Relaxed structures: amorphous Ti75Nb15Al10 oxide

A learned potential made each cell by melting and quenching, and DFT then relaxed it at 0 K.

A cell of the glass, with its volume free (Al3Nb5O67Ti25), relaxed in r2SCAN+rVV10:
100
Lattice="10.3476 0 0 0 10.3476 0 0 0 10.3476" pbc="T T T"
Ti 8.391 0.752 0.033
O 0.066 0.924 0.067
O 3.225 7.605 0.232
Ti 4.01 0.278 0.337
O 2.112 5.059 0.253
O 5.603 6.436 0.423
O 8.959 9.237 0.42
O 0.735 7.563 0.585
O 5.314 9.33 0.673
Nb 0.55 9.506 0.736
O 4.316 3.749 0.759
O 6.822 3.974 0.933
O 9.738 4.215 0.859
O 8.432 6.66 1.05
Al 5.705 2.51 1.17
O 7.13 1.131 1.4
Nb 2.042 6.417 1.484
O 2.547 9.999 1.477
Ti 5.194 5.193 1.713
O 4.715 1.111 1.896
O 6.878 8.472 2.263
O 3.701 5.961 2.433
Ti 10.154 3.834 2.589
O 0.383 9.739 2.612
Nb 6.143 10.15 2.602
O 1.07 2.485 2.665
O 1.128 5.406 2.821
Nb 7.903 7.016 2.784
O 5.453 3.494 2.886
O 8.537 2.946 2.955
O 6.478 5.66 3.057
O 4.389 8.923 3.074
O 2.051 7.743 3.326
Ti 2.554 9.443 3.323
O 8.899 5.347 3.464
O 7.997 0.071 3.568
Ti 7.25 3.893 3.721
O 9.139 8.042 3.736
O 2.954 4.005 4.133
Ti 9.692 9.785 4.149
Nb 1.811 2.373 4.44
O 3.557 1.668 4.484
Al 4.683 3.011 4.456
Ti 2.392 5.783 4.472
O 5.801 10.226 4.488
O 1.377 0.365 4.557
O 6.445 2.343 4.634
O 0.158 3.774 4.598
O 6.608 7.597 4.816
Ti 4.838 8.265 4.795
O 9.366 1.21 5.091
O 3.978 6.616 5.108
Ti 9.541 5.213 5.209
Ti 7.356 0.84 5.313
O 3.262 9.334 5.314
O 0.648 6.366 5.37
O 7.77 4.412 5.501
O 0.057 9.047 5.802
O 4.92 4.062 5.869
Al 1.691 9.761 6.118
O 1.398 2.719 6.323
O 2.509 5.158 6.28
O 7.757 9.587 6.266
O 8.678 6.672 6.442
Ti 9.651 2.219 6.58
Ti 7.086 7.971 6.561
O 5.289 8.668 6.637
O 7.873 1.969 6.877
Ti 4.322 5.346 6.871
Ti 0.078 7.501 6.918
O 5.452 1.131 7.096
O 9.766 4.208 7.058
O 6.127 6.136 7.076
O 1.824 8.319 7.238
Ti 4.262 10.153 7.178
O 2.463 0.517 7.31
Ti 7.5 5.01 7.335
Ti 1.294 4.312 7.504
O 10.254 0.989 7.723
O 1.071 6.164 8.211
O 6.65 3.803 8.326
O 3.55 4.241 8.302
O 3.902 6.957 8.327
Ti 6.584 1.867 8.431
O 9.579 8.093 8.436
Ti 1.351 1.036 8.848
O 1.236 3.14 8.905
Ti 2.258 7.51 8.854
O 6.819 7.975 8.876
O 4.228 9.636 8.907
O 7.434 0.272 9.004
O 8.323 5.691 8.992
O 1.62 9.547 9.444
O 8.336 2.487 9.605
Ti 8.378 7.567 9.677
Ti 2.988 3.554 9.838
Ti 5.019 7.846 9.82
O 2.844 1.632 9.929
O 5.408 1.764 9.855
Ti 8.242 4.223 10.204

A cell of the glass, with its volume free (Al3Nb5O67Ti25), relaxed in r2SCAN+rVV10:
100
Lattice="10.4297 0 0 0 10.4297 0 0 0 10.4297" pbc="T T T"
O 3.124 7.248 0.048
O 4.94 9.631 0.056
O 7.662 9.663 0.21
O 8.217 6.262 0.317
Nb 4.367 2.811 0.576
Ti 0.935 7.968 0.636
O 3.425 0.897 0.916
O 9.744 3.969 0.862
O 5.954 1.459 0.991
O 9.85 8.959 1.105
O 0.31 6.179 1.215
O 8.615 1.231 1.448
O 5.408 6.193 1.442
Ti 10.214 2.205 1.701
Ti 3.685 7.163 1.815
Ti 4.695 0.02 1.922
O 2.058 8.215 2.142
Ti 8.23 9.337 2.124
O 0.798 0.737 2.159
O 3.93 3.62 2.218
O 6.639 3.745 2.327
Ti 10.21 4.962 2.531
O 4.674 8.492 2.534
Ti 7.144 2.012 2.608
O 1.141 3.513 2.645
O 6.542 9.988 2.699
Ti 5.389 4.98 3.013
O 7.776 7.864 3.002
O 3.482 5.829 3.078
O 5.135 1.417 3.249
O 9.112 2.852 3.204
Ti 1.451 9.849 3.168
O 3.175 10.334 3.309
O 8.76 5.549 3.37
O 8.915 10.235 3.56
Nb 2.574 4.17 3.825
O 1.009 5.679 3.834
Ti 6.139 8.448 3.839
O 0.258 8.458 3.941
O 6.035 6.487 4.039
O 7.15 2.04 4.502
O 4.892 4.096 4.508
O 2.799 2.33 4.564
Ti 4.175 0.893 4.717
O 0.829 0.363 4.796
Ti 7.882 6.266 4.826
Ti 8.915 2.704 5.099
Ti 0.889 7.105 5.052
O 4.958 9.518 5.072
Ti 9.711 9.828 5.113
O 0.3 2.957 5.331
O 7.698 4.265 5.336
O 2.533 7.967 5.261
Al 6.078 3.203 5.447
O 7.295 8.336 5.434
O 2.552 4.776 5.564
O 9.441 6.713 5.667
O 8.907 0.8 6.015
Ti 1.576 1.74 5.983
O 5.069 1.804 6.07
O 2.931 0.263 6.164
Ti 3.587 8.931 6.317
O 0.146 8.749 6.458
O 7.066 6.139 6.702
O 1.087 6.392 6.914
O 4.806 7.562 6.949
Ti 6.637 7.98 7.126
O 8.675 2.936 7.159
O 5.848 3.759 7.213
O 2.783 2.96 7.354
Ti 2.038 4.859 7.381
O 0.529 1.631 7.53
Al 4.54 2.555 7.6
Nb 7.672 4.49 7.611
Al 9.211 1.231 7.718
Nb 9.941 7.488 7.716
O 6.195 9.696 8.001
O 8.218 8.016 8.074
O 9.22 5.633 8.152
O 3.403 5.585 8.28
O 3.216 8.799 8.263
O 9.756 10.022 8.561
O 0.851 4.195 8.68
O 2.611 0.955 8.786
Ti 4.065 7.154 8.772
O 8.042 1.217 9.096
O 5.089 1.725 9.059
Ti 1.439 2.442 9.064
O 5.861 6.861 9.198
O 7.51 4.285 9.42
O 0.297 7.151 9.428
Nb 6.388 0.281 9.531
Ti 3.08 10.083 9.77
Ti 9.665 5.441 10.098
Ti 9.461 0.029 10.208
O 0.147 1.678 10.229
O 2.726 3.125 10.209
O 5.207 4.239 10.223
O 1.434 9.525 10.262
Ti 6.467 5.669 10.425

A cell of the glass, with its volume free (Al3Nb5O65Ti24), relaxed in r2SCAN+rVV10:
97
Lattice="10.6069 0 0 0 10.6069 0 0 0 10.6069" pbc="T T T"
Al 5.218 4.689 0.09
O 10.254 1.288 0.215
O 3.933 8.012 0.234
Nb 1.51 0.496 0.302
O 2.095 2.37 0.426
O 1.559 9.144 0.61
O 6.889 0.761 0.841
O 0.371 4.171 0.991
O 5.519 6.145 1.03
O 4.279 3.686 1.165
Ti 9.727 5.404 1.251
O 0.047 6.923 1.307
O 3.341 0.503 1.577
O 2.627 6.351 1.672
O 7.905 7.706 1.786
Ti 7.121 9.774 1.838
Ti 3.233 2.538 1.945
Ti 9.695 1.296 2.032
Nb 4.499 7.262 2.132
Ti 1.367 7.921 2.068
O 0.892 0.614 2.184
O 5.37 9.015 2.167
O 8.846 10.373 2.156
O 8.787 2.884 2.302
O 8.726 5.471 2.827
O 3.081 8.544 2.814
O 2.138 3.538 3.035
Ti 4.126 10.372 3.053
Ti 2.286 5.332 3.162
O 4.2 1.827 3.442
O 6.142 3.929 3.375
O 0.367 8.819 3.393
O 6.096 0.353 3.517
Ti 8.051 3.862 3.639
O 6.001 6.87 3.569
Ti 7.846 7.089 3.553
O 3.941 5.842 3.746
O 1.116 6.493 3.882
O 7.547 8.937 3.924
Al 0.852 10.526 3.869
O 10.165 1.159 4.068
O 2.602 0.031 4.174
Ti 5.599 2.336 4.447
O 7.506 2.38 4.714
Ti 5.541 5.269 4.66
O 9.21 7.08 4.925
O 7.424 5.411 4.971
O 4.624 9.415 5.037
O 9.44 3.779 5.114
Nb 6.597 9.96 5.183
Nb 0.377 7.901 5.295
Ti 9.153 1.726 5.448
O 4.833 3.691 5.493
O 0.837 9.782 5.531
O 8.117 0.218 5.85
Ti 2.872 9.569 5.759
O 5.677 1.142 6.016
Ti 9.119 5.366 6.024
O 2.153 7.757 6.111
O 0.282 5.989 6.46
O 5.302 5.972 6.52
O 6.644 8.592 6.627
O 2.947 0.157 6.998
O 10.058 1.661 6.983
O 2.874 5.09 6.956
O 10.042 8.352 7.006
Ti 4.436 4.338 7.53
O 8.464 5.094 7.617
Ti 1.643 6.213 7.647
Ti 5.905 1.791 7.712
O 6.346 3.615 7.665
Nb 5.64 7.443 7.65
O 4.118 2.454 8.053
O 4.074 8.296 8.101
Al 2.825 1.251 8.32
O 5.742 0.259 8.714
Ti 9.926 1.315 8.737
O 7.74 1.869 8.698
O 1.343 2.125 8.733
Ti 10.301 8.876 8.66
O 1.501 7.822 8.795
O 8.884 10.305 8.882
Ti 7.842 3.84 8.978
O 1.239 5.084 9.053
O 4.474 5.094 9.132
O 6.634 6.94 9.093
O 0.665 10.437 9.083
O 9.701 3.23 9.286
Ti 2.969 8.747 9.638
O 3.077 0.081 9.669
Ti 7.211 0.196 9.758
O 9.314 7.867 9.766
Ti 0.831 3.574 9.897
O 6.669 3.825 10.278
O 8.523 5.514 10.514
Ti 7.823 7.31 10.511
O 7.084 9.119 10.586

A cell of the glass, with its volume free (Al3Nb5O67Ti25), relaxed in r2SCAN+rVV10:
100
Lattice="10.5574 0 0 0 10.5574 0 0 0 10.5574" pbc="T T T"
O 0.055 4.251 0.039
O 8.447 2.517 0.082
O 3.973 4.296 0.146
Ti 2.109 4.306 0.22
O 3.485 0.728 0.66
Nb 10.281 2.523 0.683
O 1.72 2.67 1.064
O 10.083 6.877 1.051
O 4.281 6.981 1.146
Nb 7.394 9.337 1.126
Ti 7.033 3.416 1.283
Al 8.492 6.197 1.506
O 1.575 7.963 1.546
O 1.226 0.221 1.59
O 5.543 2.234 1.626
O 6.145 4.921 1.763
O 2.28 5.134 1.836
Ti 4.353 5.322 1.763
O 7.493 7.681 1.786
O 8.729 4.418 1.899
O 9.125 9.991 1.876
O 6.404 10.336 2.258
Ti 2.705 1.458 2.451
O 9.984 2.028 2.508
Ti 0.45 7.278 2.83
O 7.567 2.454 2.878
Nb 10.462 0.113 3.012
O 9.223 6.628 3.311
O 4.134 0.682 3.419
Ti 6.032 1.36 3.396
O 2.96 3.04 3.368
Ti 8.99 3.578 3.564
Al 2.062 4.645 3.556
O 4.073 5.306 3.623
O 0.342 8.91 3.749
O 1.671 0.795 3.905
O 0.294 4.002 3.888
O 1.494 6.352 3.973
O 7.769 4.732 4.355
O 6.408 7.197 4.393
O 5.435 2.751 4.484
Al 4.946 6.37 4.733
O 9.738 0.39 4.831
O 7.128 0.803 4.816
Ti 8.098 6.874 4.813
Ti 3.171 0.33 5.114
Ti 4.094 3.575 5.334
O 8.648 8.535 5.327
O 2.306 4.445 5.374
O 9.183 2.9 5.495
O 3.6 7.199 5.468
O 5.464 4.993 5.737
Ti 10.33 9.083 5.681
O 4.464 9.765 5.66
Ti 0.406 3.54 5.793
O 0.322 7.429 5.989
O 3.497 1.864 6.092
Ti 7.166 4.34 6.078
Ti 1.789 6.359 6.064
O 2.014 9.672 6.055
Nb 8.306 0.957 6.226
O 8.131 5.89 6.485
O 1.06 2.238 6.733
Ti 3.452 8.615 6.701
O 7.146 2.597 6.909
O 0.51 5.04 6.906
O 9.802 10.074 7.209
O 7.138 10.334 7.167
O 3.938 3.949 7.301
O 2.348 7.242 7.521
Ti 2.643 2.377 7.869
O 6.663 4.664 8.121
O 8.804 1.503 8.239
O 4.705 8.803 8.168
O 7.263 7.747 8.275
O 9.112 4.222 8.502
Ti 6.501 9.388 8.549
O 2.358 0.695 8.708
Ti 8.047 6.165 8.662
Ti 7.788 2.994 8.762
Ti 4.914 4.279 8.84
Ti 0.241 5.087 8.771
O 1.803 3.663 8.888
O 9.93 6.671 8.887
O 4.187 2.392 9.03
O 4.594 6.12 9.045
Ti 9.645 10.463 8.992
O 6.047 0.42 9.696
O 0.374 9.296 9.773
O 8.217 9.71 9.82
O 1.665 6.031 9.882
Nb 4.332 7.726 9.936
O 0.15 1.183 9.992
O 6.257 3.218 9.996
O 2.745 8.755 10.031
Ti 1.958 10.497 10.267
O 7.809 5.889 10.388
O 5.914 8.602 10.421
Ti 5.001 1.576 10.458
Ti 0.82 7.586 10.499

A cell of the glass, with its volume free (Al4Nb4O64Ti24), relaxed in r2SCAN+rVV10:
96
Lattice="10.5032 0 0 0 10.5032 0 0 0 10.5032" pbc="T T T"
Al 4.876 8.78 0.016
Ti 8.575 5.679 0.303
O 0.607 1.706 0.436
O 4.423 2.736 0.485
O 3.39 8.075 0.623
O 9.006 7.561 0.765
Al 0.739 3.472 0.87
O 9.968 4.781 0.961
Ti 0.602 10.461 1.012
O 6.217 8.298 1.111
Ti 7.874 9.239 1.101
O 2.327 4.289 1.186
O 4.878 5.135 1.452
O 1.113 7.606 1.557
O 7.579 5.32 1.746
O 9.574 9.949 1.749
O 7.013 0.219 1.833
O 8.398 2.805 2.063
O 1.843 10.064 2.28
Ti 9.974 7.78 2.546
Ti 2.785 8.199 2.481
O 0.33 3.363 2.627
O 5.775 2.799 2.834
Nb 7.312 1.68 2.936
Ti 9.279 4.4 2.922
Ti 6.035 4.75 2.855
O 3.158 6.537 2.922
O 8.026 8.341 2.918
O 4.616 9.032 2.884
Ti 2.986 4.73 3.021
O 9.838 6.119 3.238
Ti 6.257 8.136 3.192
O 2.84 2.698 3.303
O 6.146 6.446 3.87
O 0.152 8.738 3.929
O 0.48 1.052 4.023
O 4.549 4.439 3.994
O 7.613 4.436 4.119
Ti 1.103 2.651 4.233
Al 1.459 10.1 4.188
Ti 4.394 2.298 4.259
O 2.707 8.763 4.288
O 5.743 0.806 4.434
O 1.804 4.748 4.367
O 3.235 0.686 4.642
O 8.194 1.629 4.616
Ti 4.297 9.712 4.665
O 9.99 3.814 4.912
O 6.131 8.907 4.962
Ti 7.329 5.902 5.371
O 8.716 9.683 5.389
O 8.682 6.957 5.51
Ti 7.26 0.075 5.639
Ti 0.74 5.275 5.838
O 0.832 7.026 5.812
Ti 10.046 8.382 5.801
O 1.73 2.455 6.031
O 4.514 2.92 5.973
O 1.14 9.792 6.036
Ti 8.721 2.905 6.166
O 4.046 9.206 6.536
O 7.574 4.423 6.742
O 6.249 6.616 6.799
O 7.623 1.469 6.938
Ti 3.078 2.945 7.048
O 2.127 4.804 7.107
Ti 5.572 8.379 7.227
O 9.905 2.546 7.324
O 10.18 5.211 7.378
O 6.781 9.751 7.356
Nb 2.252 10.128 7.527
O 9.743 8.621 7.622
O 3.566 1.086 7.763
Nb 6.975 5.353 8.39
O 1.096 0.7 8.462
Ti 0.999 5.163 8.596
O 2.338 8.625 8.622
Ti 7.522 0.652 8.657
O 3.368 3.285 8.903
O 5.239 8.153 8.918
Al 0 1.986 8.995
O 7.966 6.794 9.117
O 6.137 1.669 9.161
O 5.325 5.133 9.187
Ti 9.463 8.221 9.306
O 8.908 1.398 9.389
O 0.642 3.613 9.489
O 0.206 6.716 9.455
Ti 4.403 1.541 9.55
O 7.94 4.343 9.605
O 2.555 5.909 9.658
O 8.021 9.493 9.766
Ti 1.816 7.619 10.146
O 0.423 9.177 10.14
O 4.353 10.44 10.291
Nb 3.894 4.451 10.427

A cell of the glass, with its volume free (Al3Nb5O65Ti24), relaxed in r2SCAN+rVV10:
97
Lattice="10.3737 0 0 0 10.3737 0 0 0 10.3737" pbc="T T T"
O 5.103 5.384 0.03
O 6.497 2.63 0.065
Ti 9.746 0.965 0.219
O 2.27 5.28 0.179
Al 0.876 6.421 0.232
Ti 8.015 8.636 0.201
O 7.339 10.318 0.283
Nb 2.991 8.781 0.526
Ti 5.755 0.701 0.614
O 1.07 1.543 0.663
O 7.932 4.866 0.744
O 8.857 2.245 1.035
O 4.905 9.466 1.141
O 4.013 1.706 1.231
O 1.452 7.838 1.193
O 3.979 7.281 1.339
O 9.554 9.861 1.485
Ti 4.069 5.415 1.629
O 7.353 7.72 1.651
O 0.067 5.764 1.755
Ti 8.649 6.328 1.89
O 2.496 10.037 1.885
Nb 7.552 3.324 1.996
O 5.715 3.874 2.223
O 6.4 1.511 2.339
O 3.448 3.926 2.824
Ti 5.085 8.138 2.769
Ti 4.616 2.419 2.866
O 2.433 6.008 2.864
O 5.226 6.182 2.956
Ti 0.862 7.023 3.073
O 9.415 7.643 3.051
O 7.868 5.177 3.151
Ti 9.627 9.62 3.266
O 5.03 10.139 3.54
O 8.426 2.779 3.625
Ti 3.022 10.039 3.622
O 3.569 8.268 3.703
O 3.218 1.58 3.824
O 10.351 0.815 3.923
O 0.967 8.714 4.032
O 7.953 9.905 3.987
Ti 6.462 0.569 4.288
O 1.069 3.257 4.297
Nb 2.263 4.68 4.282
Ti 6.593 5.968 4.282
O 6.223 7.865 4.328
O 0.462 5.786 4.446
O 5.677 2.249 4.676
Ti 9.79 2.294 4.805
O 2.276 -0.001 5.304
O 8.062 6.66 5.406
O 3.44 3.551 5.549
O 5.881 4.922 5.466
O 2.784 5.967 5.583
Ti 2.534 1.844 5.681
Al 5.177 3.42 5.922
Ti 9.586 5.874 5.995
Ti 6.934 8.405 6.023
Ti 1.404 8.923 6.018
O 6.084 10.152 6.004
O 8.754 1.37 6.056
O 9.569 4.075 6.274
O 0.878 2.092 6.471
O 0.525 7.245 6.482
O 3.787 1.321 6.849
O 2.808 8.25 6.901
O 8.422 8.888 6.939
O 5.802 7.489 7.082
Ti 2.343 6.513 7.229
O 0.376 9.67 7.279
O 5.718 2.855 7.527
Ti 8.888 0.353 7.55
Ti 5.488 0.949 7.615
Ti 0.2 3.256 7.83
O 1.362 4.827 7.756
O 9.076 6.442 7.812
O 7.211 0.628 8.14
O 3.774 5.6 8.148
Ti 10.045 8.04 8.224
O 6.698 5.12 8.54
O 9.772 1.565 8.751
Nb 5.332 6.821 8.806
O 1.749 2.764 8.923
O 1.192 7.278 8.985
O 9.443 4.138 9.058
Al 2.629 4.418 9.05
O 4.825 0.776 9.316
Ti 5.662 3.713 9.345
Ti 8.359 5.487 9.304
O 4.117 8.059 9.342
O 9.374 9.422 9.343
O 6.932 7.63 9.478
O 3.9 3.265 9.609
O 2.462 10.154 9.592
Nb 2.703 1.565 10.12
O 9.341 6.953 10.32
